Relaxed structures from a DFT study of an O vacancy in amorphous In-Ga oxide (In:Ga = 3:1)

They can include metastable forms and reference structures, such as a clean host or a free molecule. Learned potentials proposed many of the starting structures, and made any amorphous part.

A periodic cell (Ga18In54O107, charge +2), relaxed in r2SCAN:
179
Lattice="13.272 0 0 0 13.272 0 0 0 13.272" pbc="T T T"
O 8.646 7.422 0.055
O 5.935 2.319 0.202
O 5.39 12.804 0.199
O 8.536 4.829 0.318
O 9.056 9.953 0.261
O 3.35 2.338 0.409
O 3.678 5.192 0.394
O 11.52 2.648 0.547
O 1.025 6.892 0.467
O 3.928 10.309 0.673
O 5.9 7.323 0.816
Ga 12.783 10.718 0.931
In 9.584 11.827 0.903
In 12.233 0.514 0.954
Ga 7.404 6.153 1.134
In 12.747 4.223 1.208
O 11.276 5.793 1.295
In 6.901 0.642 1.362
In 12.539 7.583 1.366
In 9.648 2.732 1.481
In 4.708 3.675 1.496
O 1.504 3.993 1.588
Ga 9.13 8.611 1.567
In 1.941 1.82 1.867
O 11.422 11.46 1.946
In 4.222 12.046 1.886
O 6.422 4.742 2.017
In 4.886 8.77 2.039
In 2.263 5.969 2.059
O 10.857 8.477 2.243
O 0.139 9.504 2.19
O 10.629 1.06 2.531
O 3.05 7.909 2.481
O 8.26 12.377 2.451
O 0.224 0.809 2.645
O 7.984 1.933 2.586
O 8.509 6.85 2.577
Ga 10.094 5.847 2.713
O 5.655 0.028 2.945
O 2.847 0.063 2.871
O 8.027 9.301 2.931
O 3.623 2.757 3.047
O 9.371 4.195 2.971
O 12.22 3.702 3.117
O 0.426 6.668 3.122
O 5.148 10.576 3.115
O 3.716 5.337 3.503
In 7.431 3.726 3.566
In 11.713 10.08 3.583
O 5.824 7.799 3.727
In 7.163 11.063 3.664
In 1.576 8.685 3.755
In 12.055 1.844 3.947
O 2.322 10.728 3.864
In 9.091 0.374 3.952
Ga 7.632 7.848 4.12
In 1.198 12.612 4.057
In 4.647 1.329 4.196
In 12.849 5.136 4.42
O 10.82 6.154 4.417
Ga 3.332 3.896 4.641
O 12.609 11.707 4.718
O 5.869 3.121 4.777
In 4.404 6.804 4.831
O 1.464 4.28 4.99
O 13.19 9.085 5.069
O 10.494 9.327 5.077
In 3.968 11.258 5.08
O 8.741 11.733 5.051
O 7.894 6.205 5.221
O 10.708 0.812 5.284
O 0.205 0.868 5.307
O 7.74 1.091 5.369
O 2.557 7.617 5.485
O 6.169 11.122 5.547
O 3.104 2.272 5.594
Ga 9.547 5.39 5.602
O 9.054 3.648 5.684
O 7.863 8.892 5.744
O 4.545 13.206 5.756
O 12.157 3.432 5.882
In 11.571 7.794 5.947
Ga 9.17 10.218 5.973
Ga 12.076 13.013 6.121
O 3.839 5.083 6.226
O 13.029 6.291 6.23
Ga 0.359 10.511 6.21
O 1.71 11.848 6.179
In 0.93 2.559 6.325
In 6.695 12.956 6.377
In 7.233 2.83 6.531
In 1.822 5.768 6.528
O 5.489 7.358 6.589
O 4.117 9.962 6.621
In 6.115 9.371 6.807
In 10.41 2.321 6.869
Ga 7.009 6.371 6.887
O 10.364 6.211 7.05
O 12.428 11.493 7.314
In 3.843 1.331 7.388
O 6.517 4.635 7.39
In 2.906 8.637 7.463
O 11.826 0.873 7.603
O 5.939 1.509 7.593
In 12.205 4.931 7.687
O 0.937 4.145 7.819
O 1.087 9.65 7.767
O 9.523 10.541 7.762
O 1.686 1.357 7.939
Ga 4.713 4.607 7.855
O 11.484 8.64 7.897
O 8.646 2.203 8.103
In 1.545 12.508 8.147
O 1.87 6.933 8.23
O 3.789 3.17 8.45
O 7.798 7.058 8.382
O 7.084 12.525 8.382
O 10.956 3.575 8.471
Ga 11.318 10.47 8.478
O 3.56 12.776 8.527
O 6.08 10.021 8.756
In 0.118 8.104 8.881
In 9.877 7.106 8.956
In 5.207 11.89 9.227
O 4.85 5.766 9.286
O 12.111 6.381 9.288
In 7.133 1.353 9.382
In 1.898 3.051 9.406
O 3.743 8.508 9.395
In 8.748 11.649 9.386
In 11.89 0.449 9.576
O 10.853 11.865 9.688
In 9.533 3.551 9.917
In 3.029 6.586 10.026
O 0.54 12.538 10.038
In 6.812 6.05 10.084
O 12.396 9.649 10.085
Ga 5.292 9.078 10.155
O 0.105 1.917 10.36
O 7.503 3.204 10.407
O 8.926 5.719 10.422
O 8.373 0.109 10.583
O 9.834 8.548 10.573
O 5.622 0.337 10.655
O 10.603 1.663 10.745
O 1.962 4.838 10.651
O 1.007 7.483 10.761
O 6.474 7.976 11.009
O 7.773 10.708 10.965
O 2.804 2.173 11.145
In 13.026 5.796 11.121
O 4.937 10.752 11.097
O 11.055 4.455 11.29
Ga 11.438 8.722 11.445
In 0.166 10.959 11.36
In 1.377 0.631 11.598
In 12.116 2.742 11.819
O 2.01 10.104 11.779
O 3.731 7.407 11.912
In 8.17 8.902 11.857
In 6.718 12.204 11.879
Ga 9.418 0.743 11.989
O 6.131 5.298 11.999
O 11.678 7.085 12.244
O 3.005 12.785 12.21
In 4.419 1.144 12.26
Ga 3.524 11.028 12.293
In 7.27 3.552 12.448
In 9.931 5.867 12.41
O 0.182 4.315 12.495
In 1.921 8.216 12.51
In 2.257 3.836 12.575
Ga 4.908 6.385 12.831
O 12.403 9.593 12.775
O 8.877 2.269 12.871
O 10.762 13.076 12.91
O 0.178 12.093 13.193
O 8.122 12.995 13.165
O 0.594 1.589 13.255

A periodic cell (Ga18In54O107, charge +2), relaxed in HSE06:
179
Lattice="13.272 0 0 0 13.272 0 0 0 13.272" pbc="T T T"
O 8.637 7.46 0.048
O 5.929 2.334 0.182
O 5.389 12.823 0.176
O 8.5 4.881 0.271
O 9.048 9.981 0.26
O 3.342 2.339 0.4
O 3.671 5.186 0.404
O 11.543 2.629 0.548
O 1.015 6.92 0.509
O 3.967 10.345 0.694
O 5.874 7.321 0.82
In 12.261 0.489 0.94
Ga 12.742 10.681 0.936
In 9.568 11.845 0.924
Ga 7.39 6.17 1.13
In 12.745 4.209 1.212
O 11.314 5.793 1.328
In 6.893 0.656 1.354
In 9.679 2.663 1.49
In 4.698 3.664 1.478
In 12.561 7.565 1.48
Ga 9.143 8.621 1.548
O 1.498 3.999 1.571
In 1.941 1.81 1.856
In 4.245 12.076 1.885
O 6.41 4.727 1.993
O 11.39 11.424 1.951
In 2.259 5.98 2.074
In 4.88 8.783 2.058
O 10.855 8.489 2.245
O 0.126 9.508 2.226
O 10.637 1.02 2.538
O 3.043 7.932 2.506
O 8.223 12.377 2.455
O 0.228 0.8 2.634
O 8.002 1.905 2.582
O 8.506 6.822 2.571
Ga 10.088 5.82 2.705
O 2.821 0.049 2.846
O 5.606 0.109 2.897
O 9.369 4.164 2.916
O 8.01 9.264 2.904
O 3.615 2.779 3.044
O 12.254 3.666 3.13
O 5.179 10.607 3.125
O 0.437 6.647 3.159
In 7.437 3.703 3.504
O 3.685 5.362 3.527
In 11.707 10.096 3.611
O 5.809 7.792 3.727
In 7.217 11.018 3.686
In 1.592 8.713 3.793
In 12.07 1.806 3.928
O 2.33 10.747 3.927
In 9.105 0.337 3.964
Ga 7.623 7.825 4.107
In 1.207 12.612 4.071
In 4.65 1.368 4.197
In 12.837 5.111 4.434
O 10.823 6.117 4.407
Ga 3.293 3.914 4.637
O 12.616 11.732 4.693
O 5.936 3.09 4.757
In 4.39 6.82 4.849
O 1.449 4.274 5.022
In 4.034 11.26 5.043
O 8.851 11.662 4.968
O 13.201 9.1 5.088
O 10.518 9.288 5.098
O 7.92 6.217 5.227
O 10.726 0.821 5.284
O 0.216 0.883 5.303
O 7.777 1.036 5.396
O 2.545 7.607 5.502
O 3.127 2.288 5.592
Ga 9.56 5.387 5.609
O 6.221 11.151 5.564
O 9.085 3.645 5.687
O 7.846 8.912 5.708
O 4.543 13.213 5.726
O 12.167 3.442 5.917
In 11.595 7.784 5.971
Ga 9.19 10.189 5.981
Ga 12.083 13.004 6.113
O 3.826 5.09 6.23
O 13.024 6.277 6.234
Ga 0.35 10.511 6.25
O 1.648 11.872 6.244
In 0.916 2.567 6.341
In 6.65 12.987 6.407
In 7.27 2.82 6.506
In 1.815 5.776 6.541
O 4.121 9.878 6.499
O 5.514 7.352 6.573
In 6.116 9.368 6.792
In 10.43 2.317 6.871
Ga 7.019 6.358 6.88
O 10.372 6.215 7.053
O 12.34 11.448 7.267
In 3.858 1.365 7.379
O 6.521 4.621 7.35
In 2.896 8.655 7.468
O 11.844 0.858 7.607
O 5.951 1.524 7.584
In 12.208 4.921 7.696
O 0.939 4.148 7.836
Ga 4.729 4.616 7.839
O 1.073 9.621 7.782
O 9.487 10.514 7.777
O 1.71 1.394 7.947
O 11.469 8.62 7.923
O 8.654 2.193 8.088
O 1.874 6.939 8.236
In 1.576 12.569 8.173
O 7.802 7.055 8.371
O 7.08 12.543 8.398
O 3.808 3.184 8.45
O 10.945 3.578 8.469
Ga 11.29 10.456 8.479
O 3.595 12.799 8.488
O 6.013 10.054 8.719
In 9.871 7.118 8.948
In 0.113 8.094 8.899
O 4.867 5.783 9.262
O 12.119 6.364 9.285
In 5.211 11.928 9.26
In 7.154 1.36 9.374
In 1.928 3.075 9.411
O 3.739 8.504 9.387
In 8.741 11.663 9.387
In 11.883 0.443 9.577
O 10.835 11.871 9.667
In 9.54 3.555 9.917
In 3.04 6.577 10.013
O 0.549 12.524 10.039
In 6.805 6.105 10.087
Ga 5.279 9.109 10.139
O 12.396 9.653 10.094
O 0.092 1.899 10.374
O 7.543 3.173 10.424
O 8.915 5.731 10.4
O 8.374 0.116 10.594
O 9.824 8.558 10.573
O 5.631 0.357 10.657
O 1.998 4.833 10.665
O 10.609 1.652 10.751
O 0.986 7.455 10.765
O 7.741 10.73 10.95
O 6.48 8.024 10.987
O 2.799 2.174 11.144
In 12.988 5.792 11.129
O 4.911 10.764 11.085
O 11.025 4.438 11.301
Ga 11.432 8.718 11.444
In 0.182 10.944 11.372
In 1.38 0.641 11.588
In 12.106 2.743 11.817
O 2.008 10.088 11.832
O 3.705 7.378 11.908
In 8.171 8.94 11.853
In 6.732 12.239 11.88
Ga 9.416 0.761 12.001
O 6.111 5.306 11.967
O 11.636 7.064 12.201
O 2.998 12.784 12.181
In 4.41 1.145 12.257
Ga 3.523 11.029 12.31
In 7.268 3.566 12.444
In 9.893 5.888 12.371
O 0.172 4.311 12.482
In 1.897 8.182 12.494
In 2.248 3.842 12.58
Ga 4.893 6.373 12.833
O 12.403 9.577 12.765
O 8.877 2.286 12.89
O 10.742 13.093 12.945
O 0.143 12.059 13.203
O 8.118 13.013 13.175
O 0.611 1.56 13.258

A periodic cell (Ga18In54O107, charge +2), relaxed in r2SCAN:
179
Lattice="13.272 0 0 0 13.272 0 0 0 13.272" pbc="T T T"
O 7.971 12.757 0.047
O 5.806 2.417 0.095
O 5.177 12.913 0.232
O 8.66 4.725 0.337
O 9.251 9.881 0.265
O 3.706 5.136 0.357
O 3.227 2.207 0.454
O 11.387 2.799 0.532
O 1.172 6.942 0.498
O 5.839 7.281 0.801
O 3.578 10.46 0.78
In 12.106 0.6 0.945
Ga 12.778 10.725 0.946
Ga 7.398 6.158 1.01
In 9.534 11.78 1.08
In 6.915 0.896 1.188
In 12.797 4.188 1.223
O 11.38 5.794 1.235
O 6.431 10.307 1.223
In 12.605 7.604 1.257
In 9.588 2.971 1.544
In 4.745 3.668 1.498
Ga 9.101 8.619 1.594
O 1.579 3.975 1.651
In 4.93 8.964 1.887
O 6.493 4.75 1.952
O 11.418 11.392 2.004
In 4.179 12.162 1.969
In 2.366 5.977 2.088
In 2.092 1.873 2.19
O 0.069 9.468 2.196
O 10.829 8.224 2.282
O 8.473 6.907 2.421
O 0.215 0.819 2.537
O 10.572 1.218 2.5
O 7.883 2.187 2.672
Ga 10.227 6.195 2.65
O 3.21 7.937 2.676
O 5.827 0.06 2.807
O 8.518 12.271 2.869
O 2.803 0.026 3.108
O 3.926 2.67 3.135
O 9.572 4.457 3.128
O 0.549 6.706 3.099
O 12.397 3.707 3.164
O 8.333 9.33 3.174
In 6.97 10.94 3.282
O 4.856 10.752 3.428
O 3.863 5.349 3.547
In 7.496 4.144 3.714
O 5.922 8.069 3.68
In 11.59 10.07 3.66
In 1.453 8.693 3.754
In 8.947 0.738 3.918
In 12.063 1.854 3.932
Ga 7.701 7.778 4.098
O 1.95 10.743 4.066
In 0.965 12.695 4.141
In 5.215 1.302 4.335
In 12.973 5.224 4.394
O 11.007 6.297 4.354
In 4.319 7.145 4.554
Ga 3.923 3.892 4.754
O 12.368 11.814 4.815
O 5.854 3.384 4.858
O 8.035 6.002 4.864
O 1.563 4.288 4.977
O 13.01 9.109 5.073
In 3.664 11.355 5.123
O 10.604 1.007 5.195
O 0.355 1.208 5.169
Ga 9.958 4.905 5.205
O 10.324 9.39 5.179
O 7.312 1.079 5.298
O 2.466 7.652 5.443
O 8.832 3.449 5.517
O 7.149 10.731 5.599
O 3.498 2.21 5.676
O 11.527 3.89 5.766
O 4.89 12.989 5.782
In 11.414 7.764 5.927
O 7.908 8.318 5.987
O 9.377 12.08 5.985
Ga 8.991 10.208 6.15
In 1.443 2.544 6.205
Ga 0.193 10.556 6.246
Ga 11.18 12.607 6.197
O 13.007 6.319 6.288
O 1.541 11.963 6.287
O 3.85 4.951 6.378
O 4.268 9.948 6.435
In 7.171 12.65 6.394
In 1.874 5.771 6.46
O 5.129 7.357 6.599
In 7.107 2.988 6.675
Ga 8.034 6.5 6.75
In 10.3 2.296 6.872
O 9.965 6.138 6.881
In 6.175 9.207 6.902
O 6.892 5.031 7.271
O 12.075 11.236 7.308
In 4.095 1.005 7.366
Ga 5.176 5.68 7.422
In 2.971 8.683 7.372
O 11.455 0.625 7.566
In 12.184 4.857 7.617
O 0.924 4.017 7.708
O 1.079 9.609 7.675
O 5.738 2.04 7.947
O 11.374 8.478 7.936
O 2.042 1.43 7.994
O 9.256 10.23 8.049
O 8.565 2.246 8.096
O 1.928 6.924 8.151
In 1.575 12.57 8.244
O 3.629 12.508 8.443
O 7.029 12.632 8.43
O 11.053 3.42 8.49
O 7.872 7.234 8.481
Ga 11.111 10.303 8.597
In 0.127 8.046 8.775
O 6.038 10.061 8.81
In 9.94 7.137 9.004
O 4.939 5.727 9.241
O 12.118 6.288 9.202
O 3.765 8.477 9.325
In 1.631 3.002 9.434
In 7.098 1.383 9.485
In 5.271 11.935 9.524
In 11.644 0.388 9.572
In 8.601 11.594 9.57
O 10.745 11.742 9.813
In 9.595 3.545 9.905
In 3.059 6.526 9.919
O 0.409 12.534 9.981
In 6.902 6.071 10.053
O 12.38 9.557 10.068
O 13.256 1.877 10.207
Ga 5.262 9.055 10.184
O 9.007 5.695 10.41
O 7.608 3.225 10.462
O 8.42 0.149 10.57
O 5.523 0.458 10.606
O 1.956 4.788 10.552
O 9.86 8.574 10.627
O 1.012 7.408 10.655
O 10.535 1.656 10.891
In 13.045 5.732 11.045
O 6.449 7.95 11.024
O 2.7 2.193 11.106
O 11.136 4.45 11.239
O 7.601 10.683 11.156
O 4.849 10.643 11.283
In 0.073 10.941 11.315
Ga 11.451 8.699 11.492
In 1.249 0.608 11.554
O 1.927 10.069 11.648
In 12.124 2.718 11.825
O 3.72 7.329 11.819
In 8.181 8.847 11.863
O 2.914 12.771 11.926
O 6.248 5.345 12.023
Ga 9.279 0.644 12.094
In 4.339 1.113 12.192
O 11.755 7.041 12.2
Ga 3.319 11.05 12.334
In 10.017 5.826 12.416
In 1.908 8.18 12.369
In 7.291 3.559 12.454
O 0.24 4.33 12.506
In 2.264 3.783 12.605
In 6.462 11.426 12.725
Ga 4.918 6.37 12.78
O 12.452 9.507 12.829
O 0.286 1.602 13.033
O 10.631 13.026 13.023
O 0.112 12.07 13.13
O 8.57 2.004 13.17
O 8.647 7.333 13.23

A periodic cell (Ga18In54O107, charge +2), relaxed in HSE06:
179
Lattice="13.272 0 0 0 13.272 0 0 0 13.272" pbc="T T T"
O 5.804 2.419 0.074
O 7.96 12.761 0.063
O 5.175 12.904 0.207
O 8.649 4.731 0.31
O 9.223 9.886 0.285
O 3.219 2.204 0.444
O 3.707 5.114 0.366
O 11.392 2.803 0.532
O 1.178 6.958 0.533
O 5.827 7.267 0.793
O 3.609 10.481 0.794
In 12.101 0.595 0.948
Ga 12.737 10.69 0.95
Ga 7.398 6.159 1.008
In 9.515 11.78 1.093
In 6.915 0.916 1.169
In 12.797 4.18 1.222
O 6.426 10.302 1.23
O 11.423 5.802 1.258
In 12.633 7.597 1.335
In 9.594 2.97 1.531
In 4.753 3.65 1.483
O 1.571 3.976 1.646
Ga 9.112 8.613 1.599
O 6.491 4.741 1.948
In 4.929 8.964 1.883
O 11.381 11.346 2.013
In 4.193 12.183 1.965
In 2.361 5.974 2.112
In 2.1 1.874 2.187
O 0.061 9.478 2.235
O 10.827 8.206 2.286
O 8.473 6.907 2.407
O 0.216 0.822 2.526
O 10.581 1.224 2.499
Ga 10.232 6.193 2.646
O 7.901 2.188 2.656
O 3.208 7.953 2.69
O 5.794 0.134 2.762
O 8.5 12.274 2.88
O 2.782 0.023 3.073
O 3.928 2.691 3.128
O 9.569 4.459 3.096
O 0.562 6.714 3.131
O 12.412 3.699 3.171
O 8.332 9.316 3.18
In 6.987 10.916 3.282
O 4.887 10.793 3.43
O 3.844 5.374 3.574
In 7.514 4.147 3.698
O 5.91 8.076 3.673
In 11.601 10.096 3.699
In 1.461 8.716 3.778
In 8.955 0.75 3.899
In 12.075 1.845 3.922
Ga 7.689 7.774 4.094
O 1.969 10.762 4.112
In 0.976 12.703 4.16
In 5.232 1.317 4.33
In 12.955 5.222 4.399
O 11.003 6.295 4.356
In 4.31 7.166 4.556
O 5.873 3.381 4.842
Ga 3.957 3.906 4.755
O 8.039 6.012 4.847
O 12.365 11.846 4.808
O 1.528 4.312 5.001
O 0.388 1.235 5.146
O 13.015 9.132 5.093
In 3.7 11.358 5.118
O 10.604 1.02 5.186
Ga 9.953 4.929 5.227
O 10.328 9.385 5.193
O 7.323 1.065 5.28
O 8.828 3.469 5.504
O 2.47 7.669 5.454
O 7.158 10.746 5.62
O 3.507 2.239 5.673
O 11.512 3.909 5.78
O 4.875 13.013 5.759
In 11.417 7.765 5.939
O 7.879 8.323 5.987
O 9.388 12.076 5.996
In 1.46 2.564 6.199
Ga 8.995 10.207 6.165
Ga 11.185 12.611 6.196
O 12.997 6.321 6.292
Ga 0.201 10.552 6.291
O 1.502 11.971 6.336
O 3.847 4.964 6.375
In 1.873 5.789 6.449
O 4.25 9.948 6.438
In 7.229 12.664 6.401
O 5.128 7.372 6.588
In 7.117 3.001 6.667
Ga 8.026 6.514 6.74
In 10.298 2.299 6.862
O 9.95 6.165 6.868
In 6.159 9.228 6.892
O 6.883 5.043 7.227
In 4.113 1.024 7.346
O 12.049 11.22 7.298
Ga 5.177 5.696 7.407
In 2.965 8.684 7.389
O 11.45 0.629 7.564
In 12.202 4.843 7.616
O 0.92 4.003 7.716
O 1.069 9.568 7.692
O 5.76 2.034 7.926
O 2.071 1.454 7.987
O 11.372 8.466 7.955
O 8.56 2.226 8.063
O 9.251 10.235 8.06
O 1.934 6.912 8.153
In 1.605 12.619 8.261
O 3.649 12.54 8.434
O 7.044 12.626 8.427
O 11.02 3.441 8.47
O 7.882 7.218 8.482
Ga 11.105 10.298 8.601
In 0.121 8.023 8.786
O 6.008 10.075 8.798
In 9.935 7.132 9.006
O 4.957 5.742 9.225
O 12.12 6.264 9.196
O 3.764 8.464 9.331
In 1.629 2.999 9.438
In 7.107 1.377 9.473
In 5.276 11.952 9.518
In 11.649 0.376 9.56
In 8.604 11.598 9.585
O 10.741 11.748 9.799
In 9.606 3.537 9.909
In 3.071 6.504 9.908
O 0.43 12.516 9.984
In 6.897 6.112 10.058
O 12.387 9.556 10.088
O 13.257 1.869 10.194
Ga 5.257 9.073 10.179
O 8.998 5.689 10.4
O 7.647 3.185 10.468
O 8.412 0.145 10.579
O 5.51 0.477 10.582
O 1.988 4.767 10.551
O 9.866 8.564 10.634
O 0.995 7.372 10.655
O 10.552 1.629 10.886
In 13.02 5.709 11.045
O 6.456 7.979 11.013
O 2.688 2.178 11.108
O 11.119 4.42 11.246
O 7.604 10.686 11.168
O 4.847 10.656 11.275
In 0.101 10.918 11.327
In 1.248 0.605 11.539
Ga 11.464 8.674 11.495
O 1.934 10.039 11.698
In 12.121 2.699 11.823
O 3.7 7.281 11.816
In 8.193 8.854 11.863
O 2.893 12.76 11.936
O 6.236 5.336 11.994
Ga 9.279 0.647 12.096
In 4.329 1.096 12.181
O 11.726 6.998 12.156
Ga 3.326 11.045 12.347
In 7.287 3.56 12.436
In 9.99 5.827 12.385
In 1.897 8.133 12.354
O 0.245 4.309 12.491
In 2.268 3.78 12.6
In 6.468 11.42 12.739
Ga 4.909 6.343 12.783
O 12.456 9.45 12.85
O 0.249 1.559 13.002
O 0.069 12.023 13.129
O 10.607 13.033 13.059
O 8.568 2.012 13.164
O 8.642 7.335 13.217

A periodic cell (Ga18In54O107), relaxed in r2SCAN:
179
Lattice="13.272 0 0 0 13.272 0 0 0 13.272" pbc="T T T"
O 5.83 2.468 0.14
O 7.989 12.792 0.072
O 5.218 12.95 0.199
O 8.612 4.773 0.297
O 3.675 5.227 0.323
O 9.003 9.918 0.295
O 3.3 2.338 0.431
O 11.422 2.785 0.532
O 1.076 6.984 0.45
O 5.862 7.353 0.775
O 3.545 10.428 0.76
Ga 7.378 6.181 1.009
Ga 12.735 10.703 0.986
In 12.194 0.694 1.078
In 12.442 7.673 1.054
In 9.504 11.787 1.106
In 6.907 0.928 1.186
O 11.292 5.804 1.175
In 12.775 4.24 1.254
O 6.263 10.481 1.313
O 0.316 12.252 1.268
In 9.62 2.991 1.539
In 4.669 3.75 1.506
O 1.547 4.026 1.63
Ga 9.011 8.65 1.63
O 6.426 4.791 1.929
In 4.264 12.096 1.912
In 2.04 1.88 2.006
In 2.308 6.016 2.003
In 4.889 8.956 1.961
O 11.203 11.089 1.99
O 13.258 9.332 2.2
O 10.708 8.134 2.293
O 8.37 6.918 2.502
O 10.63 1.307 2.635
O 7.928 2.14 2.649
O 3.161 7.897 2.602
O 0.221 1.2 2.743
Ga 10.173 6.179 2.658
O 5.853 0.053 2.833
O 8.584 12.249 2.947
O 2.789 13.251 2.879
O 9.385 4.491 3.025
O 3.806 2.663 3.087
O 12.145 3.815 3.148
O 0.525 6.599 3.113
O 8.18 9.369 3.188
In 6.914 11.098 3.345
O 3.787 5.263 3.433
In 0.875 12.435 3.386
O 4.812 10.743 3.502
In 7.42 4.049 3.611
In 11.595 9.945 3.642
O 5.807 7.929 3.673
In 1.423 8.55 3.693
In 9.032 0.727 3.929
O 1.877 10.596 4.005
In 12.042 1.982 4.125
Ga 7.584 7.799 4.082
In 4.987 1.325 4.259
In 12.941 5.166 4.413
O 10.857 6.227 4.428
O 12.577 11.69 4.617
Ga 3.449 3.846 4.653
In 4.344 6.891 4.676
O 5.974 3.177 4.82
O 1.534 4.155 4.969
O 12.994 8.984 5.033
O 7.849 5.962 5.071
In 3.505 11.387 5.106
O 10.314 9.394 5.175
O 10.649 0.736 5.359
O 0.142 0.832 5.374
O 7.644 0.951 5.422
O 2.504 7.555 5.444
Ga 9.602 5.244 5.467
O 3.295 2.2 5.612
O 9.149 3.486 5.643
O 7.266 10.997 5.635
O 4.76 13.037 5.646
O 12.154 3.381 5.889
In 11.46 7.741 5.934
O 7.8 8.412 5.913
Ga 0.368 10.52 6.034
Ga 8.841 9.972 6.058
O 3.885 5.068 6.165
O 13.046 6.263 6.244
Ga 12.093 12.952 6.15
In 1.066 2.429 6.311
O 1.737 11.821 6.274
O 4.188 9.932 6.384
In 1.862 5.688 6.505
O 5.43 7.311 6.54
In 7.313 2.824 6.561
In 6.659 12.853 6.561
Ga 7.061 6.43 6.788
In 6.083 9.332 6.838
In 10.467 2.204 6.977
O 10.311 6.066 7.003
O 12.255 11.295 7.113
In 2.938 8.627 7.344
O 6.583 4.673 7.377
In 3.986 1.398 7.464
O 1.022 9.441 7.519
O 6.047 1.522 7.628
In 12.214 4.847 7.627
O 11.764 0.692 7.743
O 0.966 4.069 7.747
Ga 4.772 4.675 7.81
O 9.295 10.475 7.759
O 11.3 8.532 7.891
O 1.864 1.312 7.975
O 8.69 2.225 8.16
O 1.945 6.88 8.173
In 1.868 12.45 8.231
Ga 11.138 10.4 8.31
O 3.927 12.716 8.312
O 7.808 7.048 8.358
O 3.832 3.26 8.459
O 11.066 3.477 8.533
O 7.141 12.543 8.532
In 0.097 7.993 8.725
O 6.007 10.081 8.776
In 9.892 7.106 8.923
O 12.143 6.31 9.21
O 4.879 5.813 9.272
O 3.703 8.566 9.325
In 1.904 3.067 9.393
In 7.236 1.338 9.49
In 8.681 11.57 9.578
O 10.754 11.693 9.606
In 5.34 12.006 9.585
In 11.741 0.339 9.76
In 9.62 3.569 9.943
O 12.499 9.589 9.938
In 6.849 6.065 10.044
In 3.033 6.607 9.983
Ga 5.24 9.09 10.16
In 0.704 11.033 10.215
O 0.135 2.016 10.265
O 7.609 3.245 10.447
O 8.983 5.768 10.418
O 8.554 0.129 10.627
O 5.635 0.541 10.646
O 1.945 4.87 10.628
O 9.904 8.647 10.553
O 1.026 7.493 10.66
O 10.599 1.701 10.95
O 6.467 7.984 10.958
In 13.068 5.796 11.062
O 7.597 10.678 11.122
O 13.014 12.634 11.13
O 2.772 2.237 11.164
O 11.123 4.485 11.275
O 4.856 10.681 11.279
Ga 11.556 8.887 11.387
In 1.265 0.698 11.601
In 12.208 2.77 11.836
In 8.224 8.832 11.819
O 1.841 10.205 11.753
O 3.712 7.485 11.856
O 2.951 12.829 11.92
O 6.197 5.377 12.01
O 11.729 7.161 12.126
Ga 9.376 0.69 12.152
In 4.382 1.182 12.185
Ga 3.325 11.103 12.346
In 7.276 3.588 12.441
In 10.019 5.885 12.413
In 1.851 8.298 12.409
O 0.208 4.401 12.54
In 2.247 3.85 12.577
In 6.52 11.428 12.736
Ga 4.896 6.453 12.773
O 12.395 9.521 12.909
O 0.464 1.676 13.223
O 8.595 2.05 13.165
O 10.677 13.097 13.19
O 8.647 7.364 13.269
